Relaxed structures from a DFT study of the In vacancy at the perfect screw dislocation in InP (F-43m)

They can include metastable forms and reference structures, such as a clean host or a free molecule. Learned potentials proposed many of the starting structures, and made any amorphous part.

The defect in the dipole's cell (In287P288, charge +3, net moment 0.9 μB), relaxed in r2SCAN:
575
Lattice="22.1075 -20.4519 2.0873 21.4886 20.4519 -2.0897 0 0 16.707" pbc="T T T"
In 31.325 10.673 -1.05
P 14.396 9.717 -0.784
P 28.913 9.849 -0.799
In 14.391 7.159 -0.69
In 26.461 14.109 -0.65
P 26.533 6.439 -0.57
P 21.651 9.808 -0.565
In 16.802 10.588 -0.631
In 24.059 10.681 -0.612
P 16.796 13.147 -0.606
P 19.26 6.378 -0.527
In 21.663 7.253 -0.506
P 24.05 13.238 -0.549
In 19.202 14.021 -0.518
In 19.301 3.827 -0.354
P 19.172 16.575 -0.363
P 24.259 3.024 -0.257
In 26.695 3.9 -0.316
In 21.572 17.458 -0.341
In 17.113 0.41 -0.024
In 42.337 0.414 0.017
In 24.258 0.478 0.037
P 21.474 20.004 -0.04
P 14.781 -0.526 0.056
In 6.011 0.494 0.095
In 21.905 -2.969 0.311
P 26.756 -3.8 0.441
In 14.705 -3.066 0.417
P 5.909 3.033 0.412
In 37.401 3.759 0.39
In 29.169 -2.964 0.538
P 34.995 2.844 0.532
P 12.351 -4.033 0.733
In 8.321 3.839 0.681
In 12.289 -6.549 0.809
P 8.325 6.407 0.792
P 31.619 -7.235 0.879
In 32.572 7.296 0.901
P 10.745 9.766 1.033
P 32.562 9.839 0.998
In 10.743 7.198 1.144
P 9.838 -7.226 1.166
In 34.012 -6.38 1.236
P 30.183 6.426 1.227
P 33.944 -3.767 1.329
In 13.166 10.584 1.258
In 27.7 10.702 1.316
P 13.239 2.89 1.389
P 15.62 6.336 1.433
P 27.697 13.264 1.403
In 7.34 -2.873 1.549
P 11.155 -0.607 1.522
In 30.655 3.899 1.524
In 18.027 7.203 1.542
In 25.284 7.294 1.501
P 18.018 9.761 1.472
P 25.284 9.847 1.466
In 20.425 10.633 1.522
In 15.572 14.003 1.462
P 4.942 -3.783 1.629
In 36.388 -3.02 1.626
In 15.636 3.778 1.599
P 22.885 6.41 1.589
P 20.413 13.189 1.569
In 22.819 14.062 1.557
P 22.784 16.616 1.728
P 20.531 2.972 1.761
P 28.095 3.116 1.783
In 22.929 3.857 1.758
P 36.131 -0.479 1.98
In 13.466 0.384 2.013
P 18.224 -0.459 2.129
In 2.367 0.45 2.068
In 20.614 0.428 2.091
In 38.605 0.382 2.08
In 27.915 0.596 2.12
P 7.234 -0.353 2.162
P 25.537 -0.371 2.151
P 20.779 -17.49 2.391
In 23.186 -16.608 2.403
P 23.146 -3.812 2.421
In 18.293 -3.009 2.399
P 15.894 -3.882 2.53
In 25.551 -2.931 2.494
P 38.588 2.921 2.466
In 4.705 3.868 2.517
P 23.167 -14.052 2.561
In 18.323 -13.254 2.586
In 25.576 -13.189 2.647
In 20.735 -9.818 2.616
P 20.739 -7.254 2.568
In 23.145 -6.378 2.587
In 33.407 3.77 2.562
P 15.912 -14.131 2.678
P 18.327 -10.693 2.661
P 25.576 -10.626 2.681
P 27.983 -7.2 2.745
In 15.901 -6.436 2.664
In 11.039 -3.012 2.694
In 27.984 -9.765 2.83
P 30.39 -3.794 2.755
P 9.554 3.125 2.843
In 13.502 -9.832 2.866
P 13.495 -7.282 2.911
In 30.403 -6.386 2.93
P 33.779 6.334 2.904
In 9.481 0.589 3.084
In 31.332 10.68 3.13
P 35.272 -7.303 3.299
In 8.626 -6.322 3.302
P 11.984 6.341 3.283
In 28.922 7.26 3.314
In 11.992 3.77 3.403
P 14.379 9.759 3.388
P 28.921 9.823 3.372
P 8.661 -3.75 3.504
In 32.74 -3.078 3.519
In 14.393 7.193 3.486
In 16.794 10.605 3.542
In 26.455 14.098 3.518
P 19.247 6.357 3.648
P 26.509 6.447 3.585
P 21.644 9.796 3.61
In 24.05 10.67 3.564
P 16.782 13.167 3.562
P 24.046 13.227 3.626
P 37.653 -3.888 3.675
P 16.869 2.92 3.734
In 26.568 3.905 3.714
In 21.65 7.24 3.665
In 19.192 14.032 3.658
In 3.698 -2.953 3.761
In 40.06 -3.019 3.815
In 19.276 3.802 3.816
P 19.155 16.59 3.81
In 21.559 17.469 3.836
P 24.172 3.008 3.852
P 39.951 -0.47 4.079
P 3.527 -0.418 4.146
In 42.353 0.414 4.138
P 21.445 20.016 4.133
P 21.848 -0.438 4.182
In 16.908 0.383 4.153
In 35.031 0.447 4.193
In 5.901 0.455 4.234
In 24.222 0.463 4.163
P 14.47 -0.484 4.257
P 29.196 -0.4 4.275
P 31.034 0.75 4.315
P 24.408 -17.457 4.472
In 19.526 -16.657 4.495
P 19.51 -3.87 4.494
In 21.906 -2.989 4.482
In 37.264 3.779 4.545
P 26.762 -3.783 4.64
In 14.636 -3.029 4.591
P 5.937 3.015 4.59
P 34.761 2.965 4.625
P 19.53 -14.099 4.663
P 26.792 -14.029 4.741
In 21.942 -13.221 4.653
P 21.945 -10.659 4.707
P 17.117 -7.299 4.736
P 24.359 -7.223 4.695
In 19.52 -6.427 4.652
In 14.699 -13.28 4.8
In 17.115 -9.856 4.762
In 24.356 -9.79 4.756
In 26.768 -6.36 4.807
In 29.188 -2.998 4.82
In 29.203 -13.185 4.934
P 14.709 -10.726 4.908
P 29.202 -10.626 4.933
P 12.193 -3.77 4.884
P 32.673 -0.609 4.86
In 8.322 3.958 4.903
In 12.23 -6.363 4.978
P 8.313 6.491 4.982
In 32.58 7.206 5.036
P 31.627 -7.264 5.06
In 31.626 -9.831 5.17
P 10.749 9.78 5.214
P 32.534 9.767 5.173
In 10.753 7.215 5.32
P 9.83 -7.209 5.351
In 34.069 -6.55 5.391
P 30.142 6.363 5.39
P 34.114 -4.007 5.468
In 13.168 10.591 5.466
In 27.681 10.693 5.469
P 13.221 2.826 5.599
P 15.611 6.312 5.6
P 18.014 9.755 5.639
P 25.273 9.83 5.64
P 27.676 13.248 5.577
In 15.573 14 5.649
In 7.361 -2.922 5.7
In 18.018 7.194 5.715
In 25.272 7.276 5.68
In 20.422 10.632 5.696
P 20.414 13.191 5.737
In 22.822 14.069 5.728
P 4.947 -3.8 5.798
In 36.479 -3.042 5.777
In 15.621 3.747 5.783
P 22.873 6.403 5.762
P 20.518 2.964 5.927
P 27.584 2.955 5.893
In 22.916 3.853 5.918
P 22.795 16.626 5.894
In 9.459 0.551 6.044
In 29.865 3.924 5.98
P 36.449 -0.488 6.084
P 18.217 -0.479 6.222
In 20.601 0.417 6.221
In 38.82 0.412 6.209
P 7.115 -0.416 6.288
P 25.381 -0.443 6.291
In 27.754 0.427 6.296
In 2.354 0.45 6.273
In 13.361 0.344 6.443
P 20.769 -17.495 6.549
In 23.176 -16.616 6.567
P 23.101 -3.849 6.605
In 18.27 -3.025 6.554
P 38.58 2.939 6.576
P 23.164 -14.061 6.732
P 15.874 -3.909 6.659
In 25.497 -2.983 6.686
In 4.701 3.866 6.665
In 18.308 -13.263 6.767
In 25.574 -13.194 6.822
P 18.314 -10.703 6.845
In 20.723 -9.834 6.797
P 20.721 -7.273 6.752
In 15.885 -6.464 6.821
In 23.126 -6.408 6.768
P 15.888 -14.123 6.874
P 25.569 -10.635 6.856
P 27.976 -7.232 6.92
In 33.735 3.804 6.934
In 13.472 -9.866 6.999
In 27.982 -9.795 7.002
P 13.47 -7.309 7.006
P 30.421 -3.869 6.955
P 9.546 2.985 6.97
In 30.398 -6.435 7.116
In 11.041 -3.124 7.125
P 32.915 -0.661 7.107
P 33.751 6.357 7.111
In 31.322 10.647 7.305
P 35.267 -7.296 7.541
In 8.601 -6.348 7.492
In 32.843 -3.188 7.496
P 11.972 6.332 7.455
In 28.885 7.294 7.514
P 28.898 9.837 7.53
P 11.154 -0.61 7.613
In 11.947 3.767 7.556
P 14.396 9.718 7.559
P 8.609 -3.79 7.717
P 31.381 2.949 7.677
In 14.394 7.159 7.661
In 16.801 10.591 7.719
In 24.052 10.68 7.738
P 16.793 13.152 7.737
In 26.455 14.11 7.694
P 19.254 6.373 7.824
P 26.489 6.414 7.762
In 21.656 7.248 7.846
P 21.646 9.804 7.786
P 24.044 13.238 7.803
In 19.199 14.025 7.833
P 37.654 -3.89 7.879
In 3.71 -2.938 7.927
P 16.898 2.931 7.915
In 40.058 -3.017 8.003
In 19.291 3.822 7.991
In 26.438 3.87 8.013
P 19.171 16.582 7.983
In 21.573 17.463 8.009
In 35.16 0.362 8.135
P 24.067 2.982 8.058
P 39.956 -0.469 8.3
P 3.608 -0.399 8.32
In 17.11 0.403 8.322
In 42.35 0.419 8.336
P 21.472 20.011 8.296
P 14.778 -0.534 8.406
P 28.905 -0.459 8.398
P 21.775 -0.448 8.362
In 24.162 0.438 8.354
In 6.012 0.493 8.447
P 24.401 -17.453 8.642
In 19.519 -16.64 8.644
In 31.232 0.512 8.636
P 19.47 -3.872 8.668
In 21.868 -2.997 8.659
In 37.406 3.761 8.747
P 19.536 -14.091 8.835
In 21.947 -13.225 8.825
In 19.498 -6.43 8.829
P 26.735 -3.832 8.809
In 14.698 -3.075 8.767
P 5.91 3.031 8.763
P 26.794 -14.029 8.917
P 21.944 -10.667 8.883
In 17.096 -9.853 8.94
In 24.352 -9.804 8.935
P 17.09 -7.293 8.916
P 24.347 -7.245 8.872
In 29.142 -2.976 8.94
P 34.994 2.848 8.896
In 14.686 -13.251 8.993
In 26.754 -6.391 8.982
In 8.323 3.836 9.034
In 29.199 -13.166 9.144
P 14.676 -10.691 9.088
P 29.206 -10.61 9.124
P 12.346 -4.045 9.086
P 8.325 6.403 9.146
In 12.282 -6.562 9.161
P 31.632 -7.253 9.252
In 32.55 7.252 9.25
In 31.636 -9.824 9.359
P 10.748 9.756 9.393
P 32.546 9.805 9.362
P 9.833 -7.249 9.519
In 10.744 7.19 9.501
In 34.036 -6.423 9.599
P 30.113 6.501 9.587
In 13.173 10.561 9.616
P 34.02 -3.831 9.695
P 13.246 2.888 9.747
In 30.114 3.977 9.733
In 27.686 10.71 9.653
P 27.693 13.269 9.745
P 15.623 6.335 9.787
P 18.017 9.76 9.825
P 25.277 9.842 9.813
In 15.58 13.989 9.82
In 7.336 -2.876 9.902
P 11.158 -0.609 9.877
P 22.876 6.404 9.943
In 18.031 7.2 9.9
In 25.276 7.288 9.857
In 20.425 10.631 9.879
P 20.408 13.191 9.923
In 22.815 14.064 9.912
P 4.936 -3.782 9.981
In 36.45 -3.044 9.971
P 27.743 3.014 10.048
In 15.646 3.776 9.959
P 20.489 2.959 10.124
In 22.874 3.853 10.136
P 22.776 16.619 10.084
P 36.291 -0.494 10.277
In 13.471 0.38 10.368
In 20.592 0.416 10.449
In 38.722 0.391 10.398
In 2.366 0.452 10.415
In 27.712 0.458 10.447
P 18.206 -0.47 10.484
P 7.229 -0.355 10.517
P 25.35 -0.429 10.481
P 20.768 -17.485 10.704
In 23.179 -16.607 10.739
P 23.093 -3.848 10.77
In 18.278 -3.02 10.754
In 25.488 -2.972 10.842
P 38.656 2.928 10.791
P 23.166 -14.053 10.909
In 18.32 -13.258 10.943
P 20.718 -7.272 10.921
In 23.122 -6.405 10.939
P 15.881 -3.893 10.883
In 4.702 3.869 10.864
P 15.908 -14.132 11.037
In 25.576 -13.19 10.998
P 18.316 -10.7 11.013
P 25.578 -10.628 11.034
In 20.725 -9.832 10.969
In 15.889 -6.447 11.018
In 11.04 -3.014 11.046
P 27.994 -7.202 11.099
P 30.455 -3.784 11.107
In 33.806 3.807 11.095
In 13.485 -9.847 11.224
In 27.987 -9.765 11.183
P 9.554 3.121 11.197
P 13.484 -7.296 11.266
In 30.414 -6.366 11.289
P 33.787 6.362 11.272
In 9.478 0.585 11.437
In 31.296 0.607 11.523
In 31.333 10.69 11.489
P 11.985 6.336 11.639
P 35.287 -7.334 11.665
In 8.625 -6.325 11.652
P 31.388 3.139 11.743
In 28.889 7.343 11.705
P 28.905 9.886 11.723
In 11.993 3.765 11.758
In 14.395 7.187 11.845
P 14.382 9.751 11.752
P 8.661 -3.752 11.855
In 32.849 -3.08 11.851
P 26.5 6.448 11.939
In 16.796 10.601 11.9
In 24.057 10.666 11.922
P 16.781 13.163 11.927
In 26.456 14.095 11.871
P 37.677 -3.904 12.039
P 19.255 6.356 12.009
In 21.661 7.235 12.033
P 21.649 9.792 11.966
P 24.047 13.224 11.978
In 19.19 14.032 12.018
In 3.691 -2.952 12.116
P 16.879 2.922 12.102
In 26.505 3.9 12.111
In 40.076 -3.02 12.175
P 24.123 3.004 12.228
In 19.289 3.8 12.202
P 19.149 16.59 12.181
In 21.554 17.471 12.199
P 39.991 -0.469 12.439
P 3.516 -0.416 12.501
P 29.08 -0.345 12.528
In 16.917 0.385 12.519
In 35.329 0.391 12.502
In 42.385 0.42 12.495
In 24.177 0.461 12.541
P 21.437 20.018 12.509
P 14.477 -0.481 12.615
P 21.813 -0.447 12.551
In 5.892 0.455 12.588
P 24.405 -17.453 12.812
In 19.576 -16.644 12.831
In 21.891 -2.995 12.839
P 19.497 -3.873 12.85
In 14.64 -3.027 12.948
P 33.035 -0.654 12.931
P 5.929 3.017 12.941
In 37.474 3.8 12.934
P 19.546 -14.089 13.014
In 21.954 -13.214 13.005
P 24.354 -7.226 13.045
In 19.516 -6.428 13.007
P 26.744 -3.795 12.967
P 26.791 -14.028 13.092
P 21.949 -10.655 13.059
In 17.118 -9.85 13.117
In 24.358 -9.789 13.108
P 17.113 -7.296 13.091
In 29.137 -2.893 13.055
P 35.081 2.897 13.069
In 14.719 -13.265 13.162
In 26.762 -6.361 13.15
P 12.197 -3.765 13.237
In 29.202 -13.187 13.286
P 14.713 -10.716 13.266
P 29.201 -10.629 13.287
In 12.233 -6.357 13.332
In 8.316 3.956 13.255
P 8.31 6.489 13.335
P 31.629 -7.271 13.414
In 32.571 7.245 13.416
In 31.623 -9.834 13.524
P 32.554 9.804 13.529
P 10.747 9.778 13.568
P 9.833 -7.199 13.703
In 10.75 7.213 13.673
In 34.078 -6.595 13.761
P 34.141 -4.072 13.83
In 30.089 3.979 13.805
P 30.13 6.506 13.754
In 13.167 10.582 13.832
In 27.685 10.705 13.851
P 27.678 13.26 13.936
P 13.221 2.827 13.956
P 15.613 6.313 13.96
In 25.296 7.274 14.049
P 18.017 9.755 13.996
P 25.281 9.831 14.001
In 15.57 13.989 14.019
In 36.493 -3.091 14.149
In 7.359 -2.92 14.051
In 15.621 3.748 14.144
P 22.894 6.403 14.131
In 18.021 7.194 14.073
In 20.426 10.631 14.05
P 20.418 13.19 14.093
In 22.826 14.067 14.083
P 4.946 -3.802 14.15
P 27.743 3.057 14.209
P 22.796 16.624 14.25
P 20.561 2.974 14.314
In 22.974 3.853 14.34
In 9.455 0.551 14.397
P 36.565 -0.542 14.494
In 27.756 0.517 14.532
P 18.234 -0.468 14.592
P 7.11 -0.414 14.64
In 20.622 0.427 14.609
In 38.902 0.404 14.598
In 2.349 0.451 14.637
P 25.408 -0.411 14.651
In 13.363 0.347 14.799
P 20.795 -17.488 14.899
In 23.196 -16.609 14.919
In 18.281 -3.014 14.917
P 15.884 -3.896 15.018
P 23.118 -3.83 14.955
In 25.516 -2.958 15.016
P 38.685 2.93 14.983
In 4.7 3.868 15.021
P 23.174 -14.053 15.086
In 18.341 -13.237 15.122
P 20.732 -7.256 15.104
In 23.137 -6.389 15.118
P 15.933 -14.102 15.227
In 25.581 -13.186 15.177
P 18.332 -10.681 15.198
P 25.574 -10.627 15.21
In 20.739 -9.815 15.15
In 15.896 -6.45 15.178
P 30.392 -3.827 15.226
P 33.008 -0.669 15.161
In 33.845 3.793 15.218
P 27.977 -7.221 15.266
P 9.54 2.985 15.322
In 13.487 -9.842 15.358
In 27.986 -9.785 15.354
P 13.481 -7.288 15.361
In 30.391 -6.397 15.444
In 11.044 -3.119 15.478
P 33.776 6.358 15.455
In 8.603 -6.337 15.845
In 32.812 -3.179 15.776
P 31.399 3.137 15.799
P 11.969 6.333 15.808
P 35.266 -7.31 15.92
In 31.032 0.69 15.876
In 11.94 3.768 15.909
In 28.931 7.297 15.901
P 11.154 -0.605 15.966
P 8.611 -3.781 16.068
P 37.64 -3.905 16.273
In 3.712 -2.941 16.283
P 16.905 2.937 16.273
In 40.042 -3.022 16.378
In 35.185 0.391 16.441
P 39.943 -0.479 16.725
P 3.608 -0.401 16.679
P 21.854 -0.414 16.737
P 28.974 -0.411 16.726
P 24.4 -17.452 17.004
In 19.592 -16.629 17.02
P 19.503 -3.849 17.026
P 19.558 -14.079 17.192
In 21.964 -13.209 17.181
P 21.956 -10.651 17.237
P 24.359 -7.224 17.224
In 19.517 -6.41 17.184
P 26.795 -14.026 17.273
In 14.7 -13.24 17.339
In 17.112 -9.837 17.295
In 24.363 -9.786 17.288
P 17.108 -7.277 17.271
In 26.767 -6.368 17.327
P 14.695 -10.678 17.439
In 29.199 -13.162 17.498
P 29.205 -10.604 17.476
In 31.633 -9.81 17.704
